Relaxed structures from a DFT study of interstitial H near the interface of amorphous HfO2 on amorphous InGaZnO4

They can include metastable forms and reference structures, such as a clean host or a free molecule. Learned potentials proposed many of the starting structures, and made any amorphous part.

A periodic cell (Ga20HHf40In20O160Zn20, charge -1), relaxed in r2SCAN:
261
Lattice="11 0 0 0 11 0 0 0 26.3517" pbc="T T T"
O 7.912 1.079 0.049
O 6.055 8.397 0.129
In 1.738 9.312 0.238
O 4.388 5.683 0.405
O 5.206 0.092 0.456
Ga 0.837 4.327 0.696
O 3.444 8.254 0.669
O 10.336 5.557 0.812
In 9.598 2.097 0.926
Zn 5.255 2.038 1.029
O 0.237 7.914 1.16
O 7.628 9.815 1.538
Zn 6.937 7.452 1.606
O 7.154 5.408 1.694
In 4.868 9.58 1.824
In 1.903 1.021 1.931
O 0.715 2.79 1.929
In 9.693 9.529 1.89
O 0.78 10.248 1.881
O 1.811 5.34 1.983
Zn 7.295 0.638 2.1
O 3.659 2.154 2.216
Ga 8.984 5.486 2.157
In 3.661 6.552 2.161
O 8.751 7.429 2.296
O 6.638 2.447 2.355
Ga 0.69 6.774 2.546
O 9.224 3.642 2.591
O 9.302 0.807 2.655
O 5.311 7.753 2.814
O 3.239 10.454 2.845
Zn 2.997 3.795 2.903
Zn 6.252 4.221 3.076
O 2.071 7.761 3.22
O 5.842 10.891 3.39
O 4.496 4.92 3.48
O 10.43 5.91 3.615
Ga 1.696 9.592 3.595
In 0.069 3.814 3.732
Zn 4.257 0.983 3.772
Zn 8.223 2.469 3.927
O 10.311 9.219 3.937
O 1.245 0.603 4.101
O 1.935 3.924 4.538
In 9.041 7.531 4.511
In 10.217 0.307 4.6
O 7.48 5.898 4.56
In 5.734 7.219 4.785
Ga 6.825 10.395 4.833
O 7.27 8.665 4.906
O 6.819 3.272 4.998
O 10.152 2.627 5.146
O 8.205 0.632 5.229
O 3.759 6.61 5.324
O 3.758 1.799 5.45
O 2.126 9.428 5.431
In 3.474 4.568 5.714
Ga 7.005 4.805 6.044
In 2.034 0.622 6.107
Zn 5.465 2.294 6.191
Ga 2.958 7.982 6.206
O 5.98 0.094 6.319
H 6.283 6.487 6.478
O 9.824 7.512 6.467
O 10.986 10.735 6.504
O 4.68 8.581 6.728
Zn 0.292 8.804 6.81
Ga 10.62 3.083 6.886
O 5.302 4.321 6.875
Ga 7.794 0.888 7.085
O 10.963 4.803 7.421
O 8.24 4.886 7.425
O 1.71 7.496 7.436
O 1.002 1.964 7.545
Ga 4.841 10.237 7.48
Ga 9.631 6.112 7.601
O 9.249 2.143 7.742
O 2.858 4.382 7.733
O 6.591 2.107 7.78
Zn 5.567 7.189 7.771
O 3.106 10.782 7.768
O 8.551 10.556 8.097
Zn 1.557 5.74 8.259
In 10.479 0.464 8.476
Ga 4.599 4.417 8.744
Zn 2.154 2.827 8.845
O 7.231 7.317 8.751
In 7.896 3.383 8.94
O 0.554 9.57 8.852
O 5.763 10.382 9.043
O 4.517 6.306 9.124
O 10.222 6.72 9.336
In 7.578 9.233 9.327
Ga 2.352 9.976 9.297
O 4.096 2.681 9.373
Zn 5.579 1.351 9.454
O 6.246 4.452 9.932
O 3.684 8.841 9.909
Ga 10.873 8.379 10.108
O 2.126 5.654 10.166
O 7.228 1.918 10.354
O 2.15 0.326 10.451
O 10.108 0.972 10.452
In 6.343 6.545 10.53
Ga 3.172 7.124 10.496
O 9.089 3.959 10.578
O 1.442 2.858 10.682
O 9.261 9.084 10.682
Ga 9.635 5.7 10.783
O 1.394 8.088 11.099
O 6.464 8.773 11.128
Ga 4.889 9.838 11.08
O 5.015 0.666 11.283
In 8.361 0.602 11.429
In 3.323 1.862 11.379
Zn 0.635 0.527 11.591
Ga 1.698 4.455 11.552
O 8.183 6.426 11.637
Zn 6.746 3.289 11.697
O 4.567 6.718 11.807
O 10.973 5.205 11.937
O 3.472 3.925 12.061
In 9.858 3.227 12.446
In 8.592 8.441 12.612
O 0.173 9.942 12.644
Ga 4.453 5.2 12.824
O 4.183 9.378 12.753
O 7.958 2.158 12.934
Ga 1.043 8.35 12.97
O 6.178 4.5 13.106
O 8.041 10.493 13.107
O 10.823 1.574 13.183
O 2.69 1.074 13.27
O 2.009 6.713 13.439
O 10.391 7.462 13.373
Zn 5.519 8.252 13.431
O 1.214 3.92 13.546
Zn 7.753 5.768 13.665
O 7.198 7.601 13.857
O 9.392 4.598 13.994
Zn 10.28 10.76 14.04
Hf 0.245 5.713 14.107
Zn 3.286 10.373 14.097
Hf 1.489 2.147 14.424
Hf 7.452 0.988 14.661
O 4.261 5.532 14.656
O 1.858 8.88 14.732
O 5.694 2.274 15.083
Hf 2.998 7.149 15.237
O 4.722 8.219 15.299
Hf 5.655 4.256 15.38
O 0.709 0.345 15.527
O 8.996 10.914 15.463
O 7.338 5.204 15.644
O 8.485 2.381 15.742
O 6.107 10.848 15.741
O 2.931 2.651 15.827
O 1.675 5.654 15.825
O 0.152 2.83 15.911
O 10.223 6.036 15.9
O 3.375 10.753 16.02
Hf 9.191 4.301 16.174
Hf 4.541 1.279 16.516
Hf 10.063 1.209 16.605
Hf 5.84 9.048 16.749
Hf 1.332 9.749 16.695
O 7.527 8.078 16.917
O 2.415 7.866 17.122
O 10.818 8.284 17.121
O 5.381 4.299 17.322
Hf 1.779 3.376 17.443
Hf 0.611 6.429 17.425
O 10.889 4.353 17.644
O 10.491 10.623 17.842
O 8.307 4.649 17.944
O 5.093 7.419 17.898
O 5.864 1.486 18.041
Hf 6.75 6.127 18.139
Hf 9.054 8.784 18.125
O 9.331 2.005 18.316
O 3.478 2.297 18.257
O 2.285 10.281 18.329
O 2.119 5.161 18.543
O 5.116 9.932 18.514
O 1.033 1.973 18.594
O 7.97 10.423 18.578
Hf 3.553 8.514 18.996
Hf 5.226 3.233 19.141
O 8.118 7.21 19.187
Hf 9.828 3.81 19.294
O 10.595 6.145 19.304
Hf 9.662 0.444 19.65
Hf 6.314 0.261 19.744
Hf 2.555 0.859 19.664
O 5.837 5.315 19.686
O 1.671 7.79 19.68
O 9.983 8.923 19.974
O 6.848 2.528 20.168
O 4.56 1.28 20.367
Hf 1.39 5.781 20.357
O 8.626 4.807 20.517
O 0.512 0.182 20.598
O 4.27 7.611 20.645
O 2.992 9.941 20.609
O 0.433 4.045 20.705
O 9.691 2.233 20.763
O 4.166 3.839 20.773
O 8.108 0.187 20.941
Hf 9.264 6.717 20.892
Hf 0.797 9.135 21.033
O 2.267 2.007 21.373
O 5.986 9.928 21.442
Hf 4.683 5.73 21.572
Hf 7.563 3.554 21.74
O 0.167 7.028 21.743
Hf 0.379 2.262 21.878
O 7.915 7.839 21.865
O 2.557 5.941 21.971
Hf 4.182 9.235 22.246
Hf 4.132 2.339 22.304
O 6.516 5.211 22.272
Hf 7.895 9.787 22.404
O 2.08 8.696 22.602
O 10.08 9.55 22.567
O 4.035 0.236 22.837
O 8.954 5.621 22.84
O 6.172 2.439 22.872
O 5.083 7.393 23.078
O 8.75 2.873 23.245
O 4.151 4.291 23.19
O 0.6 0.817 23.445
Hf 1.536 6.96 23.439
O 0.429 3.41 23.517
Hf 7.26 6.725 23.56
O 8.527 0.109 24.021
O 7.24 8.772 24.125
O 3.261 2.132 24.29
Hf 9.677 4.437 24.349
Hf 10.405 10.405 24.376
O 3.978 9.277 24.506
O 6.135 0.319 24.562
Hf 7.333 2.005 24.568
O 0.105 6.023 24.589
O 2.958 6.342 24.692
Hf 4.139 0.254 24.871
O 5.904 5.852 24.876
O 0.623 8.625 24.896
Hf 1.199 2.05 24.996
Hf 3.973 4.333 25.152
O 8.51 6.398 25.224
Hf 4.592 7.421 25.296
O 8.169 3.673 25.535
O 5.533 3.061 25.734
Hf 7.274 10.036 25.805
O 10.831 0.761 25.929
O 10.704 3.299 25.897
Hf 10.172 7.272 25.873
O 9.312 9.249 25.927
O 2.226 3.699 25.987
O 2.402 0.382 26.12
Zn 6.744 4.777 26.282

A periodic cell (Ga20HHf40In20O160Zn20, charge -1), relaxed in r2SCAN:
261
Lattice="11 0 0 0 11 0 0 0 26.3517" pbc="T T T"
O 7.885 1.048 0.049
O 6.073 8.388 0.115
In 1.742 9.307 0.242
O 4.396 5.706 0.434
O 5.191 0.077 0.459
Ga 0.871 4.346 0.712
O 3.461 8.262 0.673
O 10.358 5.578 0.835
In 9.529 2.173 0.902
Zn 5.245 2.023 1
O 0.242 7.941 1.117
O 7.636 9.791 1.535
Zn 7.008 7.522 1.633
O 7.195 5.441 1.704
In 4.852 9.568 1.832
O 0.756 10.298 1.831
In 1.886 1.044 1.911
In 9.708 9.564 1.87
O 0.768 2.854 1.982
O 1.867 5.38 1.958
Zn 7.28 0.609 2.078
O 3.666 2.151 2.19
Ga 9.015 5.515 2.23
In 3.677 6.596 2.226
O 6.644 2.433 2.324
O 8.825 7.475 2.314
Ga 0.696 6.776 2.488
O 9.27 0.859 2.65
O 9.231 3.65 2.626
O 5.384 7.761 2.812
O 3.202 10.45 2.824
Zn 2.962 3.779 2.884
Zn 6.23 4.21 2.951
O 2.02 7.838 3.139
O 5.851 10.866 3.399
O 4.516 4.883 3.457
O 10.478 5.89 3.573
Ga 1.612 9.621 3.598
Zn 4.224 0.932 3.719
In 0.111 3.832 3.805
Zn 8.174 2.454 3.868
O 10.39 9.33 3.906
O 1.238 0.648 4.096
O 7.695 5.971 4.508
In 10.207 0.395 4.608
O 2.012 4.008 4.568
In 9.216 7.588 4.559
In 5.849 7.194 4.79
Ga 6.863 10.375 4.829
O 7.371 8.66 4.941
O 6.741 3.284 4.974
O 3.711 6.826 4.966
O 8.179 0.678 5.234
O 10.153 2.662 5.208
O 3.749 1.751 5.389
O 2.152 9.468 5.44
In 3.662 4.81 5.557
Ga 7.299 4.796 5.886
Zn 5.453 2.159 6.045
In 2.026 0.684 6.109
O 10.556 7.351 6.132
Ga 3.061 8.025 6.152
O 5.982 0.068 6.311
O 5.673 5.593 6.334
O 0.007 10.767 6.494
O 4.843 8.465 6.705
Zn 0.524 8.852 6.749
Ga 10.508 3.137 6.981
Ga 7.723 0.924 7.107
H 8.377 7.083 7.075
O 8.43 4.612 7.301
O 0.019 4.837 7.442
Ga 9.688 6.244 7.426
Ga 4.892 10.136 7.476
O 0.946 1.989 7.596
O 3.243 4.526 7.572
O 2.028 7.539 7.575
O 6.434 2.197 7.708
O 3.159 10.738 7.714
O 9.172 2.077 7.791
Zn 5.526 6.922 7.769
Zn 1.682 5.67 8.039
O 8.462 10.511 8.047
In 10.391 0.387 8.439
O 7.069 7.246 8.846
O 0.583 9.555 8.834
In 7.76 3.444 8.917
O 5.75 10.407 9.056
Zn 1.959 2.295 9.159
Ga 2.375 9.988 9.246
Ga 4.129 4.529 9.272
O 4.466 6.416 9.294
O 10.252 6.714 9.286
In 7.541 9.162 9.294
Zn 5.461 1.389 9.433
O 3.879 2.67 9.541
O 6.051 4.443 10.04
Ga 10.88 8.332 10.05
O 3.638 8.914 10.026
O 2.349 5.388 10.116
O 2.119 0.468 10.272
O 7.147 1.938 10.279
O 10.063 0.925 10.417
Ga 3.11 7.14 10.513
O 9.012 3.969 10.551
In 6.27 6.559 10.647
O 9.266 9.045 10.624
Ga 9.616 5.703 10.706
O 1.298 2.752 10.962
O 1.373 7.918 11.073
Ga 4.903 9.851 11.127
O 6.486 8.812 11.168
O 5.025 0.682 11.31
In 8.281 0.631 11.361
Zn 0.618 0.612 11.556
In 3.344 1.834 11.559
Ga 1.664 4.417 11.632
O 8.179 6.412 11.627
Zn 6.692 3.312 11.698
O 10.957 5.225 11.896
O 4.492 6.752 11.911
O 3.459 3.911 12.14
In 9.827 3.238 12.41
In 8.545 8.431 12.547
O 0.295 9.975 12.591
O 4.206 9.43 12.807
O 7.886 2.164 12.886
Ga 4.412 5.219 12.901
Ga 1.038 8.335 12.957
O 6.148 4.528 13.144
O 8.103 10.506 13.054
O 10.741 1.576 13.206
O 2.621 1.026 13.333
O 10.37 7.502 13.372
O 1.986 6.702 13.451
Zn 5.491 8.249 13.487
O 1.157 3.934 13.588
Zn 7.747 5.771 13.688
O 7.186 7.6 13.844
Zn 10.228 10.725 13.944
O 9.37 4.59 13.985
Hf 0.193 5.734 14.117
Zn 3.244 10.335 14.16
Hf 1.399 2.137 14.453
Hf 7.413 0.976 14.631
O 4.227 5.511 14.73
O 1.832 8.862 14.752
O 5.643 2.263 15.07
Hf 2.964 7.14 15.269
O 4.694 8.207 15.331
Hf 5.656 4.242 15.396
O 8.954 10.885 15.414
O 0.66 0.327 15.527
O 8.419 2.36 15.725
O 7.331 5.202 15.669
O 6.079 10.834 15.723
O 2.858 2.619 15.843
O 1.625 5.66 15.829
O 0.074 2.806 15.932
O 10.178 6.022 15.909
O 3.344 10.734 16.068
Hf 9.178 4.271 16.189
Hf 4.508 1.272 16.522
Hf 9.996 1.161 16.58
Hf 1.294 9.743 16.713
Hf 5.823 9.044 16.771
O 7.503 8.059 16.927
O 2.386 7.855 17.143
O 10.789 8.266 17.131
O 5.371 4.277 17.334
Hf 0.583 6.417 17.442
Hf 1.752 3.358 17.474
O 10.873 4.346 17.653
O 10.47 10.609 17.832
O 5.079 7.408 17.913
O 5.839 1.47 18.036
O 8.296 4.62 17.957
Hf 6.736 6.111 18.144
Hf 9.029 8.761 18.139
O 9.319 1.986 18.308
O 3.458 2.284 18.264
O 2.241 10.268 18.353
O 5.094 9.922 18.526
O 2.102 5.149 18.552
O 7.949 10.41 18.567
O 1.014 1.983 18.652
Hf 3.533 8.502 19.011
Hf 5.21 3.216 19.151
O 8.11 7.186 19.195
Hf 9.817 3.786 19.303
O 10.58 6.133 19.32
Hf 9.658 0.428 19.649
Hf 6.301 0.251 19.75
Hf 2.547 0.844 19.681
O 5.829 5.295 19.693
O 1.655 7.777 19.693
O 9.969 8.938 19.975
O 6.835 2.503 20.163
O 4.548 1.271 20.371
Hf 1.38 5.771 20.373
O 8.62 4.782 20.533
O 0.503 0.174 20.611
O 2.989 9.928 20.615
O 0.418 4.037 20.718
O 4.256 7.595 20.655
O 9.675 2.214 20.774
O 4.155 3.828 20.786
O 8.1 0.174 20.931
Hf 9.255 6.689 20.912
Hf 0.783 9.126 21.046
O 2.262 1.998 21.383
O 5.98 9.918 21.441
Hf 4.674 5.717 21.586
Hf 7.541 3.53 21.741
O 0.158 7.023 21.752
Hf 0.373 2.245 21.878
O 7.904 7.826 21.858
O 2.547 5.93 21.984
Hf 4.12 2.33 22.319
O 6.514 5.195 22.277
Hf 4.179 9.219 22.253
Hf 7.899 9.776 22.399
O 2.078 8.687 22.602
O 10.075 9.547 22.567
O 4.025 0.218 22.836
O 6.156 2.416 22.869
O 8.958 5.632 22.855
O 5.09 7.377 23.083
O 4.15 4.286 23.208
O 8.703 2.897 23.278
O 0.603 0.813 23.447
O 0.401 3.4 23.519
Hf 1.535 6.96 23.455
Hf 7.251 6.716 23.556
O 8.515 0.104 24.011
O 7.248 8.756 24.115
O 3.259 2.115 24.287
Hf 9.681 4.427 24.366
Hf 10.398 10.413 24.38
O 3.969 9.258 24.508
O 6.121 0.303 24.56
Hf 7.296 2 24.592
O 0.096 6.022 24.591
O 2.959 6.338 24.703
Hf 4.123 0.236 24.867
O 5.897 5.828 24.88
O 0.617 8.626 24.887
Hf 1.198 2.055 25.002
Hf 4.002 4.346 25.176
O 8.491 6.347 25.247
Hf 4.595 7.413 25.325
O 8.226 3.612 25.629
O 5.564 3.05 25.715
Hf 7.269 10.021 25.793
O 10.791 0.799 25.916
O 10.743 3.328 25.919
Hf 10.16 7.269 25.873
O 9.302 9.245 25.91
O 2.256 3.69 25.998
O 2.382 0.383 26.102
Zn 6.845 4.843 26.267

A periodic cell (Ga20HHf40In20O160Zn20, charge +1), relaxed in r2SCAN:
261
Lattice="11 0 0 0 11 0 0 0 26.3517" pbc="T T T"
O 7.874 1.057 0.052
O 6.057 8.414 0.093
In 1.733 9.333 0.214
O 4.39 5.722 0.431
O 5.19 0.102 0.457
Ga 0.892 4.357 0.705
O 3.443 8.284 0.665
In 9.536 2.181 0.866
O 10.405 5.622 0.888
Zn 5.249 2.037 0.981
O 0.217 7.99 1.11
O 7.634 9.787 1.527
Zn 6.991 7.515 1.566
O 7.196 5.443 1.667
In 4.851 9.583 1.81
In 9.708 9.592 1.834
O 0.76 10.318 1.839
In 1.903 1.066 1.889
O 0.779 2.868 1.977
O 1.858 5.383 1.986
Zn 7.277 0.609 2.06
O 3.678 2.176 2.188
Ga 9.008 5.526 2.216
In 3.645 6.623 2.191
O 8.794 7.468 2.29
O 6.622 2.433 2.369
Ga 0.66 6.79 2.456
O 9.266 0.878 2.623
O 9.237 3.682 2.627
Zn 6.188 4.233 2.845
O 5.375 7.762 2.769
O 3.218 10.471 2.829
Zn 2.959 3.794 2.886
O 1.991 7.845 3.13
O 5.861 10.864 3.397
O 4.527 4.9 3.461
Ga 1.624 9.642 3.548
O 10.474 5.956 3.64
Zn 4.257 0.966 3.7
Zn 8.144 2.485 3.829
In 0.119 3.868 3.77
O 10.325 9.319 3.911
O 1.23 0.657 4.076
O 7.685 6.002 4.531
In 9.131 7.624 4.477
In 10.196 0.409 4.564
O 2.008 4.01 4.587
In 5.803 7.184 4.724
Ga 6.844 10.39 4.846
O 3.687 6.831 4.942
O 7.296 8.658 5.032
O 6.81 3.281 5.066
O 8.175 0.698 5.212
O 10.204 2.663 5.173
O 3.758 1.766 5.382
O 2.039 9.468 5.415
In 3.672 4.812 5.532
Ga 7.291 4.834 5.9
In 2.026 0.661 6.058
Zn 5.443 2.193 6.065
Ga 2.968 8.036 6.075
O 5.981 0.118 6.329
O 5.661 5.631 6.315
O 9.848 7.566 6.486
O 10.954 10.785 6.479
O 4.697 8.517 6.707
Zn 0.363 8.845 6.735
Ga 10.661 3.069 6.908
Ga 7.746 1.03 7.055
O 1.783 7.455 7.349
H 7.811 7.776 7.344
O 0.134 4.778 7.383
O 8.347 4.965 7.426
Ga 9.847 6.093 7.545
Ga 4.859 10.184 7.455
O 1.019 1.952 7.589
O 3.348 4.581 7.582
O 9.207 2.216 7.744
O 6.473 2.283 7.714
Zn 5.444 6.993 7.693
O 3.128 10.782 7.695
O 8.457 10.65 8.05
Zn 1.782 5.651 8.067
O 7.276 7.631 8.144
In 10.403 0.432 8.421
O 0.58 9.562 8.817
In 7.83 3.48 8.93
O 5.702 10.46 9.049
Zn 2.028 2.308 9.152
Ga 2.355 10.04 9.224
Ga 4.234 4.569 9.268
O 4.631 6.502 9.319
O 10.271 6.698 9.293
In 7.538 9.339 9.311
Zn 5.499 1.439 9.441
O 3.936 2.718 9.556
O 6.126 4.505 10.015
Ga 10.888 8.36 10.049
O 3.595 8.926 9.982
O 2.45 5.443 10.08
O 2.132 0.494 10.279
O 7.177 1.987 10.292
O 10.101 0.937 10.394
O 9.071 3.974 10.573
Ga 3.13 7.184 10.568
O 9.254 9.048 10.582
Ga 9.661 5.701 10.742
In 6.262 6.54 10.761
O 1.328 2.805 10.914
O 6.407 8.689 10.959
O 1.365 7.913 11.078
Ga 4.886 9.863 11.065
O 5.037 0.69 11.297
In 8.345 0.703 11.391
O 8.208 6.485 11.528
Zn 0.64 0.59 11.561
In 3.365 1.855 11.569
Ga 1.703 4.449 11.608
Zn 6.746 3.331 11.727
O 0.026 5.274 11.888
O 4.459 6.757 11.93
O 3.46 3.931 12.156
In 9.909 3.254 12.441
O 0.206 9.918 12.538
In 8.641 8.471 12.56
O 4.251 9.445 12.767
O 7.937 2.195 12.899
Ga 4.395 5.236 12.941
Ga 1.043 8.321 12.968
O 7.943 10.486 12.972
O 6.162 4.59 13.096
O 10.766 1.538 13.164
O 2.598 1.003 13.299
O 2.01 6.686 13.447
O 10.381 7.484 13.389
Zn 5.535 8.335 13.534
O 1.12 3.9 13.573
Zn 7.77 5.789 13.738
O 7.21 7.609 13.748
O 9.381 4.616 13.963
Zn 10.319 10.72 13.984
Hf 0.224 5.722 14.14
Zn 3.275 10.334 14.143
Hf 1.415 2.119 14.47
Hf 7.394 0.966 14.606
O 1.849 8.871 14.71
O 4.249 5.517 14.759
O 5.63 2.263 15.042
Hf 2.984 7.154 15.274
O 4.712 8.231 15.328
O 8.954 10.881 15.34
Hf 5.671 4.234 15.411
O 0.653 0.32 15.5
O 8.392 2.352 15.718
O 7.346 5.199 15.658
O 6.074 10.831 15.712
O 2.859 2.627 15.831
O 1.639 5.668 15.82
O 0.048 2.792 15.908
O 10.186 6.008 15.911
O 3.328 10.75 16.044
Hf 9.188 4.255 16.197
Hf 4.514 1.268 16.516
Hf 9.967 1.157 16.561
Hf 1.3 9.746 16.717
Hf 5.848 9.048 16.796
O 7.519 8.044 16.908
O 2.395 7.87 17.125
O 10.801 8.262 17.115
O 5.381 4.274 17.331
Hf 0.589 6.414 17.446
Hf 1.763 3.359 17.482
O 10.883 4.336 17.645
O 10.477 10.608 17.797
O 5.091 7.41 17.906
O 5.846 1.47 18.022
O 8.304 4.617 17.952
Hf 9.039 8.754 18.128
O 3.466 2.282 18.25
Hf 6.749 6.111 18.153
O 9.325 1.984 18.289
O 2.243 10.273 18.344
O 2.11 5.151 18.545
O 5.093 9.928 18.522
O 7.947 10.4 18.528
O 1.022 1.988 18.655
Hf 3.541 8.503 19.013
Hf 5.213 3.212 19.15
O 8.118 7.189 19.193
Hf 9.828 3.779 19.303
O 10.584 6.133 19.31
Hf 9.675 0.418 19.633
Hf 6.311 0.256 19.739
Hf 2.557 0.847 19.678
O 5.842 5.289 19.694
O 1.661 7.776 19.675
O 9.98 8.963 19.956
O 6.841 2.499 20.152
O 4.556 1.279 20.36
Hf 1.385 5.772 20.371
O 8.634 4.78 20.537
O 0.518 0.175 20.602
O 4.264 7.597 20.65
O 2.996 9.928 20.604
O 0.423 4.039 20.714
O 9.694 2.201 20.751
O 4.159 3.834 20.781
O 8.111 0.168 20.901
Hf 9.259 6.69 20.913
Hf 0.794 9.129 21.033
O 2.27 2.003 21.374
O 5.984 9.93 21.433
Hf 4.676 5.722 21.584
Hf 7.525 3.542 21.726
O 0.164 7.03 21.74
O 7.903 7.834 21.845
Hf 0.381 2.24 21.864
O 2.551 5.936 21.98
Hf 4.182 9.229 22.247
Hf 4.122 2.338 22.313
O 6.518 5.211 22.276
Hf 7.899 9.783 22.381
O 2.082 8.691 22.593
O 10.075 9.559 22.555
O 4.027 0.228 22.828
O 6.157 2.42 22.865
O 8.967 5.663 22.859
O 5.092 7.395 23.084
O 8.706 2.912 23.246
O 4.157 4.295 23.202
O 0.615 0.821 23.441
Hf 1.535 6.967 23.446
O 0.405 3.404 23.509
Hf 7.254 6.733 23.553
O 8.517 0.13 23.997
O 7.267 8.768 24.107
O 3.264 2.126 24.285
Hf 9.699 4.426 24.334
Hf 10.399 10.428 24.358
O 3.956 9.272 24.503
O 6.121 0.307 24.552
Hf 7.311 1.995 24.566
O 0.098 6.028 24.595
O 2.956 6.344 24.697
Hf 4.125 0.248 24.856
O 5.894 5.843 24.873
O 0.612 8.637 24.872
Hf 1.206 2.074 24.991
Hf 4.014 4.356 25.169
O 8.488 6.35 25.267
Hf 4.583 7.425 25.305
O 8.258 3.597 25.614
O 5.583 3.071 25.715
Hf 7.271 10.031 25.779
O 10.791 0.822 25.907
O 10.758 3.363 25.916
Hf 10.158 7.285 25.859
O 9.304 9.265 25.897
O 2.275 3.695 26.002
O 2.382 0.399 26.103
Zn 6.88 4.844 26.215
